Relaxed structures: Im-3m Ta(100) on P3221 SiO2(01-11)

3 cells of Ta(100) on 1 of SiO2(01-11), with [01-1] along [2-1-10]; the film is strained by +4.6% and −2.1% in the plane and −1.4% along its normal. The learned potential PET-MAD placed the film on the substrate, for up to three pairs of terminations. DFT then relaxed up to 6 Å on each side of the interface, with the rest of the substrate held and the rest of the film rigid, and the same atoms of each slab alone.

The strained slab of Im-3m Ta(100) alone (Ta21), relaxed in r2SCAN+rVV10:
21
Lattice="4.874 0 0 2.437 6.8404 0 0 0 23.04" pbc="T T F"
Ta 4.752 1.837 6.804
Ta 2.315 4.117 6.804
Ta 4.752 6.398 6.804
Ta 2.316 1.838 8.208
Ta 4.753 4.118 8.208
Ta 2.316 6.398 8.208
Ta 4.753 1.839 9.848
Ta 2.316 4.119 9.848
Ta 4.753 6.399 9.848
Ta 2.317 1.839 11.516
Ta 4.753 4.119 11.516
Ta 2.317 6.399 11.516
Ta 4.753 1.839 13.164
Ta 2.316 4.119 13.164
Ta 4.753 6.399 13.164
Ta 2.311 1.837 14.819
Ta 4.748 4.117 14.819
Ta 2.311 6.397 14.819
Ta 4.747 1.837 16.231
Ta 2.309 4.117 16.231
Ta 4.747 6.397 16.231
